Relaxed structures from a DFT study of these cases:
- an O vacancy with 2 N in place of 2 O beside it near the interface of amorphous Al2O3 on amorphous InGaZnO4
- an O vacancy near the interface of amorphous Al2O3 on amorphous InGaZnO4

They can include metastable forms and reference structures, such as a clean host or a free molecule. Learned potentials proposed many of the starting structures, and made any amorphous part.

A periodic cell (Al52Ga20In20N2O155Zn20), relaxed in r2SCAN:
269
Lattice="11 0 0 0 11 0 0 0 25.6374" pbc="T T T"
O 7.572 9.472 0.212
O 0.286 9.906 0.219
Ga 8.296 3.743 0.302
In 2.56 3.932 0.488
O 5.696 7.161 0.638
Zn 6.955 0.249 0.674
Zn 3.558 0.536 0.698
In 9.418 9.084 1.023
Ga 5.684 5.28 1.062
O 8.957 5.315 1.091
In 3.566 7.495 1.086
O 1.379 7.712 1.129
O 5.83 3.22 1.166
In 10.94 6.126 1.164
O 3.83 5.365 1.311
O 9.085 2.644 1.583
Zn 10.982 2.877 1.624
O 3.362 9.797 1.59
O 0.417 0.961 1.719
O 3.072 2.2 1.651
Zn 1.485 9.654 1.819
O 0.94 4.443 2.167
O 5.818 0.287 2.329
O 8.808 10.601 2.416
O 9.638 7.53 2.494
Ga 5.799 2.113 2.567
O 6.389 5.519 2.846
Zn 8.452 5.796 2.971
Ga 10.381 0.284 3.065
O 4.298 7.664 3.07
Ga 2.811 2.016 3.444
Zn 8.862 2.873 3.487
O 0.422 9.728 3.465
In 4.258 9.859 3.507
O 1.077 6.705 3.651
O 7.177 2.083 3.793
O 4.581 2.674 3.885
Zn 4.978 4.673 3.93
Ga 10.762 7.975 3.891
Ga 1.337 4.87 3.95
O 2.881 0.352 4.143
In 7.363 10.915 4.059
O 9.425 4.54 4.21
In 6.044 7.295 4.244
Zn 2.882 7.111 4.268
O 10.145 1.474 4.442
O 1.641 3.018 4.413
O 6.063 9.344 4.367
O 3.221 5.184 4.578
O 7.916 6.796 4.981
O 2.97 8.842 5.074
Zn 1.586 10.174 5.071
O 8.731 10.107 5.435
Ga 5.647 2.404 5.493
O 6.224 4.172 5.502
Zn 0.041 3.053 5.657
O 10.613 8.146 5.665
O 6.42 0.821 5.831
O 0.843 4.968 5.865
In 8.41 4.881 6
O 5.043 6.857 6.078
In 9.755 0.605 6.404
In 2.72 4.082 6.387
In 8.672 8.221 6.468
O 4.081 2.46 6.625
Zn 0.347 6.639 6.693
O 0.802 10.8 6.74
O 9.399 2.83 6.75
In 3.767 8.259 6.951
Zn 5.689 5.339 7.052
Zn 2.628 0.955 7.173
O 1.352 2.619 7.213
O 4.088 10.419 7.24
O 9.482 6.297 7.316
O 1.725 7.753 7.48
In 6.351 10.828 7.59
O 7.144 8.846 7.739
O 7.33 4.663 7.891
Ga 0.916 9.346 8.016
O 8.472 0.52 8.069
O 4.083 4.686 8.058
In 8.067 2.657 8.475
O 6.106 1.948 8.568
Ga 4.425 2.705 8.566
O 10.159 9.124 8.674
In 0.34 3.117 8.967
Zn 8.705 5.587 8.98
O 4.388 8.254 8.956
O 3.273 1.315 9.07
Ga 3.877 10.163 9.122
N 2.03 9.82 9.45
O 9.472 3.85 9.575
In 6.443 8.241 9.6
O 5.678 10.488 9.63
O 10.96 1.242 9.713
Ga 4.295 5.299 9.848
In 9.397 10.945 9.903
O 1.842 3.996 10.043
O 8.38 7.091 10.148
Zn 1.688 0.518 10.196
Ga 10.01 7.98 10.175
O 4.552 3.487 10.344
O 5.785 6.289 10.34
Zn 2.204 8.153 10.414
Zn 6.138 1.207 10.512
O 8.073 1.523 10.529
O 0.502 7.051 10.588
O 3.164 6.394 10.835
Ga 2.985 3.03 11.262
O 9.701 9.432 11.338
In 1.268 5.371 11.619
In 9.152 2.825 11.725
Ga 4.58 7.453 11.674
O 6.111 8.685 11.67
O 2.206 1.466 11.767
Zn 7.43 6.24 11.818
N 3.405 8.947 12
O 5.248 1.134 12.204
O 10.923 3.751 12.152
O 8.074 4.535 12.368
Zn 4.92 10.221 12.385
O 2.923 4.283 12.589
O 10.148 1.153 12.83
O 5.518 6.591 13.036
Ga 0.965 1.327 13.103
Ga 9.663 8.89 13.109
O 8.255 7.663 13.231
Ga 2.155 9.212 13.298
Zn 4.423 4.959 13.471
O 0.498 8.275 13.461
Ga 5.931 1.998 13.644
O 0.663 5.595 13.689
Ga 6.515 8.175 13.687
O 7.791 2.189 13.761
Al 10.99 4.008 13.916
O 5.863 3.801 13.963
Al 7.725 4.085 14.046
O 1.544 10.808 13.984
O 6.129 9.974 14.079
O 1.016 2.65 14.344
O 9.482 9.913 14.607
Al 0.613 6.983 14.682
In 9.28 1.035 14.796
O 9.454 3.884 14.825
O 3.057 9.074 15.024
O 7.432 5.566 15.086
O 5.306 1.401 15.33
O 4.099 5.74 15.376
O 5.674 7.61 15.464
O 10.192 7.205 15.649
Al 3.71 7.529 15.641
Al 6.142 10.843 15.617
O 2.006 6.784 15.69
Al 1.987 10.389 15.714
O 3.075 3.406 15.862
Al 5.815 5.726 15.891
Al 1.396 2.531 16.104
Al 2.454 5.05 16.117
Al 8.624 6.47 16.086
Al 9.819 8.956 16.07
O 7.774 0.271 16.2
O 2.24 0.995 16.305
O 10.522 1.877 16.412
Al 4.604 2.727 16.393
O 0.691 4.273 16.357
O 8.198 8.227 16.422
O 0.469 9.628 16.386
Al 9.825 3.573 16.669
O 5.728 4.093 16.769
O 5.501 9.765 16.861
Al 6.535 8.238 17
O 8.053 2.78 17.215
O 8.917 5.119 17.221
O 6.661 6.363 17.443
O 3.917 7.684 17.445
Al 7.268 4.299 17.634
O 2.715 10.131 17.639
Al 7.878 1.121 17.756
O 4.307 1.9 17.916
O 2.563 5.242 17.887
Al 4.196 9.342 17.95
Al 2.631 1.05 18.147
O 1.529 2.54 18.097
Al 0.95 9.563 18.106
O 10.281 3.472 18.522
Al 1.112 4.313 18.519
Al 2.705 6.868 18.464
O 1.354 7.945 18.613
O 10.166 9.076 18.584
O 6.495 0.513 18.683
O 9.319 0.782 18.733
Al 10.881 1.776 18.696
O 0.874 0.183 18.849
O 6.745 8.498 18.77
O 0.087 5.744 18.862
Al 9.444 5.016 19.23
Al 7.196 6.768 19.189
Al 10.665 7.418 19.304
O 7.459 4.697 19.356
O 8.926 6.809 19.387
Al 5.119 1.489 19.476
O 4.55 9.334 19.698
Al 9.462 10.291 19.674
Al 6.385 9.964 19.844
O 3.349 0.847 19.875
O 3.45 6.742 20.039
O 1.836 4.258 20.316
O 5.941 6.368 20.38
O 0.429 1.885 20.48
O 5.974 2.779 20.462
O 7.991 10.186 20.557
Al 0.966 0.173 20.744
Al 6.146 4.596 20.793
Al 4.854 7.742 20.816
O 5.563 0.338 20.91
O 2.06 9.74 20.86
O 9.777 4.68 20.956
O 0.113 7.442 21.023
Al 3.748 10.454 20.99
Al 2.928 5.436 21.089
O 10.438 10.346 21.099
Al 1.292 3.008 21.452
O 6.216 8.76 21.501
O 4.366 4.54 21.635
Al 6.593 1.642 21.826
Al 0.065 5.752 21.832
Al 1.667 8.151 21.795
O 3.614 8.278 22.045
O 8.258 2.321 22.248
O 1.832 6.265 22.197
Al 7.597 9.607 22.179
O 7.182 4.834 22.303
Al 8.861 4.173 22.392
O 2.683 2.438 22.475
O 0.999 0.436 22.558
O 0.459 3.973 22.642
O 3.864 10.935 22.784
Al 4.134 3.341 22.913
Al 10.608 10.22 22.891
O 6.99 0.093 23.04
O 9.067 9.06 23.014
O 5.606 2.382 23.131
O 9.783 5.912 23.102
Al 2.463 0.856 23.321
O 0.767 8.835 23.283
O 5.026 6.436 23.563
Al 6.574 5.748 23.703
Al 4.145 7.904 23.659
Al 9.279 7.437 23.768
Al 5.346 10.823 23.764
Al 8.694 1.703 23.871
O 9.991 0.519 24.193
O 9.31 3.524 24.195
O 7.576 7.151 24.192
Al 0.093 3.935 24.328
O 5.356 9.117 24.27
O 4.045 3.46 24.677
O 2.827 8.027 24.779
O 2.158 0.54 24.983
Al 5.706 2.638 25.02
Al 1.044 8.374 25.017
O 6.683 4.591 25.083
O 5.194 0.81 25.241
O 7.496 1.948 25.179
O 0.985 5.149 25.213
O 10.267 7.647 25.227
Al 6.56 8.209 25.207
O 0.589 2.574 25.329
Al 0.445 0.741 25.496

A periodic cell (Al52Ga20In20N2O155Zn20, charge +1, net moment 1 μB), relaxed in r2SCAN:
269
Lattice="11 0 0 0 11 0 0 0 25.6374" pbc="T T T"
O 7.591 9.477 0.23
Ga 8.312 3.736 0.321
O 0.294 9.917 0.253
In 2.588 3.937 0.501
Zn 6.948 0.244 0.674
Zn 3.566 0.525 0.68
O 5.728 7.178 0.669
Ga 5.712 5.292 1.077
O 8.993 5.303 1.114
In 3.593 7.503 1.08
O 1.405 7.715 1.133
In 9.428 9.084 1.058
O 5.866 3.213 1.188
In 10.966 6.136 1.153
O 3.859 5.37 1.336
O 9.084 2.641 1.623
Zn 10.984 2.89 1.645
O 3.363 9.803 1.605
O 3.109 2.189 1.651
O 0.427 0.972 1.758
Zn 1.488 9.636 1.847
O 0.951 4.458 2.173
O 5.833 0.267 2.35
O 9.654 7.522 2.531
O 8.821 10.581 2.487
Ga 5.798 2.092 2.579
O 6.421 5.526 2.875
Zn 8.488 5.776 2.979
Ga 10.391 0.296 3.104
O 4.323 7.68 3.083
Ga 2.83 2.001 3.439
Zn 8.834 2.857 3.516
O 0.423 9.721 3.5
In 4.287 9.862 3.504
O 1.088 6.709 3.687
O 7.154 2.058 3.848
O 4.593 2.665 3.908
Zn 5.001 4.662 3.941
Ga 10.76 7.966 3.947
Ga 1.365 4.871 3.953
In 7.388 10.895 4.13
O 2.92 0.349 4.183
O 9.392 4.507 4.286
Zn 2.904 7.106 4.257
In 6.079 7.3 4.257
O 1.649 3.01 4.38
O 6.058 9.35 4.439
O 10.118 1.464 4.508
O 3.241 5.174 4.589
O 7.942 6.839 5.049
O 2.969 8.817 5.119
Zn 1.605 10.166 5.058
Ga 5.693 2.372 5.497
O 6.244 4.158 5.527
O 8.748 10.087 5.531
Zn 0.061 3.012 5.62
O 10.643 8.118 5.734
O 6.472 0.809 5.926
O 0.854 4.937 5.878
In 8.372 4.947 6.035
O 5.073 6.823 6.083
In 2.741 4.047 6.38
In 9.768 0.587 6.502
In 8.693 8.234 6.593
O 4.126 2.433 6.651
Zn 0.345 6.584 6.727
O 0.835 10.775 6.741
In 3.829 8.24 6.94
O 9.589 2.759 6.979
Zn 2.675 0.917 7.146
Zn 5.658 5.289 7.076
O 1.425 2.554 7.157
O 4.137 10.357 7.319
O 9.48 6.273 7.39
O 1.735 7.687 7.612
In 6.34 10.753 7.671
O 7.32 4.628 7.93
O 7.106 8.766 7.882
Ga 0.878 9.362 7.987
O 8.4 0.483 8.122
O 4.056 4.674 8.076
In 8.008 2.626 8.531
Ga 4.376 2.634 8.59
O 10.102 9.102 8.575
O 6.055 1.866 8.652
In 0.221 3.048 8.803
Zn 8.729 5.528 9.041
O 4.324 8.155 8.978
O 3.264 1.182 9.077
Ga 3.841 10.093 9.207
O 10.939 1.129 9.514
N 1.99 9.671 9.519
O 9.423 3.801 9.663
Zn 2.042 7.702 9.717
In 6.332 8.124 9.746
O 5.651 10.346 9.807
Ga 4.167 5.242 9.891
O 1.687 3.9 9.985
In 9.332 10.969 9.951
Zn 1.618 0.428 10.14
Ga 9.949 7.988 10.076
O 8.296 7.09 10.17
O 4.415 3.432 10.339
O 0.278 6.814 10.327
Zn 6.087 1.185 10.55
O 8.021 1.524 10.574
O 5.516 6.285 10.614
O 2.92 6.341 10.75
Ga 2.827 2.97 11.225
O 9.7 9.411 11.28
In 1.084 5.271 11.572
O 2.122 1.372 11.705
Ga 4.295 7.404 11.729
In 9.122 2.812 11.773
N 3.446 9.187 11.887
Zn 8.04 6.4 12.003
O 5.995 8.417 12.003
O 5.174 1.212 12.213
O 10.94 3.562 12.268
O 8.145 4.605 12.394
Zn 4.983 10.299 12.431
O 2.751 4.21 12.556
O 10.048 1.014 12.775
Ga 0.863 1.313 13.025
Ga 9.808 9.087 13.105
Ga 2.154 9.269 13.228
O 8.385 7.827 13.277
O 3.911 6.916 13.429
O 0.537 8.298 13.355
O 0.347 5.643 13.546
Ga 5.86 2.124 13.617
Zn 4.138 4.928 13.599
O 7.723 2.247 13.692
Ga 6.684 8.417 13.777
O 5.811 3.957 13.869
O 1.481 10.816 13.942
Al 7.719 4.108 14.04
Al 0.033 3.992 14.074
O 6.242 10.188 14.054
O 0.972 2.519 14.345
Al 0.586 6.983 14.581
O 9.526 9.987 14.652
In 9.277 1.131 14.804
O 9.405 3.733 14.845
O 3.077 9.123 14.909
O 7.499 5.61 15.034
Al 3.739 7.447 15.23
O 5.312 1.501 15.314
O 5.791 7.617 15.273
O 2.027 6.719 15.488
O 4.169 5.675 15.562
O 10.235 7.249 15.649
Al 6.17 10.97 15.635
Al 2.014 10.409 15.655
O 3.081 3.419 15.81
Al 5.882 5.708 15.879
O 0.659 4.288 16.033
Al 1.424 2.519 16.074
Al 2.452 5.064 16.1
Al 8.66 6.515 16.089
Al 9.87 8.991 16.102
O 7.802 0.363 16.198
O 2.29 1.002 16.282
Al 4.611 2.781 16.403
O 8.22 8.275 16.383
O 0.531 9.639 16.359
O 10.567 1.876 16.499
Al 9.843 3.576 16.679
O 5.832 4.068 16.74
O 5.537 9.783 16.775
Al 6.545 8.256 16.934
O 8.95 5.14 17.195
O 8.129 2.794 17.274
O 3.945 7.688 17.274
O 6.699 6.404 17.384
Al 7.325 4.295 17.648
O 2.764 10.151 17.613
Al 7.913 1.141 17.785
O 4.328 1.95 17.915
O 2.482 5.253 17.853
Al 4.224 9.312 17.855
O 1.572 2.6 18.039
Al 2.662 1.066 18.123
Al 1.021 9.582 18.071
Al 2.773 6.894 18.361
O 10.353 3.523 18.508
O 10.209 9.1 18.529
Al 10.91 1.785 18.611
O 1.401 7.953 18.573
O 6.502 0.531 18.655
O 9.351 0.792 18.741
Al 1.16 4.311 18.67
O 6.747 8.519 18.715
O 0.922 0.209 18.806
O 0.128 5.757 18.915
Al 9.474 5.056 19.232
Al 7.223 6.803 19.156
O 7.497 4.741 19.347
O 8.959 6.851 19.334
Al 10.716 7.448 19.283
Al 5.139 1.522 19.469
O 4.561 9.349 19.639
Al 9.493 10.289 19.653
Al 6.394 9.978 19.808
O 3.367 0.885 19.86
O 3.493 6.732 19.961
O 0.474 1.918 20.425
O 1.903 4.241 20.355
O 5.977 6.396 20.359
O 6.008 2.808 20.456
O 8.011 10.174 20.517
Al 0.994 0.205 20.707
Al 6.177 4.629 20.8
Al 4.865 7.766 20.759
O 2.089 9.767 20.85
O 5.582 0.36 20.886
Al 3.776 10.485 20.949
O 9.787 4.715 20.956
O 0.123 7.492 21.013
Al 2.97 5.473 21.077
O 10.47 10.365 21.073
Al 1.312 2.991 21.481
O 6.215 8.788 21.466
O 4.402 4.577 21.648
Al 6.615 1.664 21.825
Al 0.072 5.79 21.821
Al 1.682 8.182 21.782
O 3.629 8.241 22.018
Al 7.61 9.618 22.147
O 1.84 6.284 22.163
O 8.284 2.34 22.256
O 7.209 4.855 22.314
Al 8.893 4.192 22.403
O 1.014 0.487 22.524
O 2.714 2.457 22.501
O 0.45 3.967 22.642
O 3.882 10.933 22.763
Al 4.161 3.371 22.926
Al 10.628 10.249 22.869
O 7.004 0.104 23.015
O 9.082 9.08 22.994
O 5.629 2.4 23.135
O 9.809 5.94 23.104
Al 2.483 0.856 23.31
O 0.791 8.874 23.283
O 5.046 6.438 23.619
Al 4.163 7.907 23.645
Al 6.6 5.756 23.722
Al 5.364 10.826 23.746
Al 9.297 7.465 23.769
Al 8.72 1.718 23.876
O 10.02 0.531 24.192
O 9.329 3.538 24.217
O 7.6 7.164 24.203
Al 0.117 3.933 24.337
O 5.379 9.121 24.259
O 4.077 3.474 24.695
O 2.848 8.048 24.775
O 2.161 0.534 24.971
Al 5.729 2.641 25.029
Al 1.064 8.402 25.019
O 6.71 4.601 25.109
O 5.211 0.808 25.234
O 7.518 1.948 25.187
O 1.019 5.148 25.213
O 10.286 7.668 25.234
Al 6.576 8.217 25.211
O 0.6 2.578 25.359
Al 0.458 0.745 25.515

A periodic cell (Al52Ga20In20N2O155Zn20, charge +2), relaxed in r2SCAN:
269
Lattice="11 0 0 0 11 0 0 0 25.6374" pbc="T T T"
O 7.582 9.461 0.244
Ga 8.319 3.745 0.317
O 0.289 9.909 0.265
In 2.595 3.944 0.474
Zn 6.94 0.237 0.628
Zn 3.552 0.534 0.657
O 5.735 7.178 0.708
Ga 5.715 5.283 1.078
O 8.984 5.316 1.142
In 10.955 6.128 1.149
In 3.586 7.481 1.072
In 9.421 9.062 1.06
O 5.869 3.2 1.192
O 1.395 7.702 1.162
O 3.861 5.36 1.343
O 3.105 2.206 1.63
O 9.104 2.644 1.608
Zn 0.008 2.896 1.631
O 3.369 9.801 1.575
O 0.454 0.973 1.751
Zn 1.496 9.631 1.837
O 0.95 4.475 2.2
O 5.867 0.252 2.35
O 8.848 10.559 2.492
Ga 5.84 2.083 2.583
O 9.678 7.542 2.595
O 6.417 5.495 2.887
Zn 8.518 5.778 3.016
Ga 10.411 0.294 3.075
O 4.292 7.678 3.086
Ga 2.856 2.034 3.413
In 4.34 9.852 3.436
Zn 8.848 2.861 3.492
O 0.464 9.739 3.538
O 1.088 6.714 3.815
O 7.185 2.031 3.863
O 4.621 2.655 3.909
Zn 5.004 4.635 3.955
Ga 1.378 4.863 3.97
Ga 10.812 8.01 3.979
O 3.025 0.371 4.116
In 7.395 10.858 4.094
In 6.068 7.255 4.207
O 9.431 4.492 4.287
Zn 2.923 7.106 4.308
O 1.675 2.995 4.414
O 6.08 9.301 4.42
O 10.14 1.459 4.477
O 3.246 5.161 4.61
O 7.933 6.758 5.02
Zn 1.72 10.313 5.001
O 2.951 8.836 5.155
Ga 5.68 2.328 5.517
O 8.752 10.02 5.513
Zn 0.038 3.017 5.637
O 6.236 4.113 5.565
O 10.658 8.117 5.844
O 6.463 0.752 5.915
O 0.878 4.893 5.919
In 8.358 4.813 6.043
O 5.088 6.819 6.065
In 9.674 0.638 6.413
In 2.753 3.985 6.386
In 8.535 8.146 6.53
O 4.115 2.381 6.685
O 0.782 10.773 6.666
O 9.402 2.81 6.814
Zn 0.3 6.432 6.815
In 3.889 8.276 6.927
Zn 5.649 5.287 7.092
Zn 2.625 0.899 7.238
O 1.365 2.513 7.184
Ga 0.452 9.081 7.311
O 9.437 6.259 7.371
O 4.064 10.373 7.386
O 1.698 7.768 7.682
In 6.388 10.765 7.696
O 7.073 8.751 7.871
O 7.302 4.636 7.975
O 8.454 0.501 8.113
O 4.047 4.654 8.077
In 8.018 2.64 8.533
Ga 4.388 2.619 8.628
O 10.099 9.106 8.574
O 6.071 1.847 8.66
O 4.372 8.157 8.936
In 0.336 2.974 8.95
O 3.262 1.158 9.131
Zn 8.746 5.504 9.055
Ga 3.977 10.1 9.267
O 0.104 1.003 9.536
O 9.499 3.764 9.611
Zn 1.98 7.79 9.689
In 6.355 8.086 9.774
O 5.778 10.342 9.8
Ga 4.144 5.255 9.897
In 9.398 10.975 9.937
O 1.78 3.927 10.016
Ga 9.947 7.988 10.074
O 8.309 7.071 10.176
Zn 1.717 0.319 10.281
O 0.277 6.811 10.275
O 4.454 3.444 10.351
N 2.532 9.577 10.421
O 8.081 1.532 10.548
Zn 6.158 1.179 10.584
O 5.489 6.298 10.63
O 2.896 6.39 10.707
Ga 2.895 2.993 11.293
O 9.717 9.414 11.267
In 1.115 5.307 11.582
Ga 4.231 7.461 11.715
N 3.269 9.234 11.714
O 2.158 1.425 11.768
In 9.127 2.802 11.818
Zn 8.078 6.399 12.04
O 5.922 8.476 11.989
O 5.161 1.214 12.19
O 10.951 3.586 12.243
O 8.143 4.6 12.38
Zn 4.898 10.297 12.424
O 2.781 4.274 12.571
O 10.057 1.019 12.774
Ga 0.87 1.322 13.047
Ga 9.797 9.106 13.108
O 8.348 7.871 13.245
Ga 2.139 9.259 13.223
O 0.514 8.299 13.344
O 3.895 6.966 13.418
O 0.326 5.663 13.533
Ga 5.848 2.123 13.607
Zn 4.181 4.992 13.594
O 7.718 2.244 13.666
O 5.814 3.958 13.85
Ga 6.639 8.444 13.757
O 1.467 10.812 13.936
Al 7.706 4.115 14.034
O 6.188 10.209 14.042
Al 0.028 4.011 14.069
O 0.973 2.546 14.34
Al 0.569 6.994 14.583
O 9.518 9.999 14.656
In 9.268 1.137 14.813
O 9.394 3.733 14.826
O 3.087 9.145 14.877
O 7.491 5.627 15.018
Al 3.734 7.466 15.224
O 5.298 1.52 15.304
O 5.783 7.636 15.266
O 2.02 6.737 15.475
O 4.168 5.694 15.553
O 10.217 7.258 15.646
Al 2.015 10.419 15.647
Al 6.146 10.984 15.628
O 3.072 3.436 15.809
Al 5.879 5.729 15.881
O 0.645 4.306 16.02
Al 1.421 2.536 16.07
Al 2.447 5.081 16.089
Al 8.639 6.531 16.096
Al 9.865 9.001 16.115
O 7.781 0.373 16.187
O 2.285 1.016 16.269
O 0.535 9.639 16.344
Al 4.603 2.801 16.398
O 8.211 8.295 16.38
O 10.561 1.886 16.485
Al 9.837 3.586 16.671
O 5.83 4.085 16.731
O 5.525 9.798 16.774
Al 6.539 8.278 16.93
O 8.94 5.144 17.185
O 8.123 2.797 17.262
O 3.933 7.701 17.265
O 6.703 6.425 17.373
Al 7.321 4.295 17.644
O 2.76 10.163 17.598
Al 7.903 1.145 17.777
O 2.471 5.265 17.842
O 4.325 1.964 17.907
Al 4.217 9.321 17.855
O 1.563 2.608 18.03
Al 2.659 1.078 18.111
Al 1.018 9.591 18.057
Al 2.765 6.904 18.356
O 10.346 3.53 18.499
O 10.197 9.107 18.501
Al 10.903 1.792 18.607
O 1.395 7.966 18.572
O 6.494 0.54 18.653
O 9.344 0.795 18.73
Al 1.156 4.32 18.664
O 6.736 8.531 18.713
O 0.917 0.214 18.798
O 0.123 5.764 18.913
Al 9.467 5.064 19.225
Al 7.217 6.815 19.15
O 7.489 4.75 19.34
O 8.953 6.86 19.324
Al 10.71 7.456 19.274
Al 5.134 1.534 19.462
O 4.552 9.357 19.639
Al 9.485 10.291 19.639
O 3.362 0.896 19.849
Al 6.387 9.989 19.805
O 3.487 6.738 19.953
O 1.901 4.242 20.347
O 0.468 1.92 20.418
O 5.974 6.406 20.359
O 6.002 2.818 20.455
O 8.006 10.178 20.512
Al 0.986 0.205 20.697
Al 6.174 4.639 20.796
Al 4.856 7.773 20.754
O 5.576 0.371 20.883
O 9.777 4.724 20.95
O 2.091 9.772 20.853
Al 3.772 10.501 20.938
O 0.115 7.501 21.007
Al 2.964 5.478 21.07
O 10.466 10.357 21.059
Al 1.308 2.993 21.472
O 6.203 8.798 21.47
O 4.399 4.591 21.652
Al 6.612 1.67 21.819
Al 0.062 5.798 21.809
Al 1.678 8.182 21.777
O 3.621 8.221 22.024
Al 7.606 9.619 22.141
O 1.827 6.282 22.156
O 8.283 2.343 22.256
O 7.205 4.857 22.315
Al 8.89 4.193 22.396
O 1.001 0.488 22.517
O 2.71 2.458 22.497
O 0.436 3.961 22.634
O 3.876 10.931 22.756
Al 4.161 3.372 22.916
Al 10.623 10.245 22.856
O 7.001 0.102 23.017
O 9.076 9.079 22.993
O 5.629 2.402 23.133
O 9.809 5.94 23.106
Al 2.474 0.853 23.296
O 0.783 8.871 23.286
Al 4.152 7.899 23.65
Al 6.599 5.752 23.725
O 5.043 6.435 23.672
Al 5.357 10.818 23.735
Al 9.291 7.464 23.765
Al 8.717 1.714 23.873
O 10.016 0.527 24.194
O 9.325 3.54 24.225
O 7.598 7.159 24.211
Al 0.113 3.93 24.328
O 5.364 9.117 24.272
O 4.083 3.477 24.688
O 2.831 8.03 24.783
O 2.151 0.525 24.957
Al 5.73 2.636 25.022
Al 1.054 8.397 25.019
O 6.717 4.599 25.12
O 5.206 0.803 25.228
O 7.517 1.942 25.186
O 1.012 5.142 25.219
O 10.279 7.658 25.242
Al 6.562 8.204 25.215
O 0.602 2.577 25.353
Al 0.452 0.74 25.5
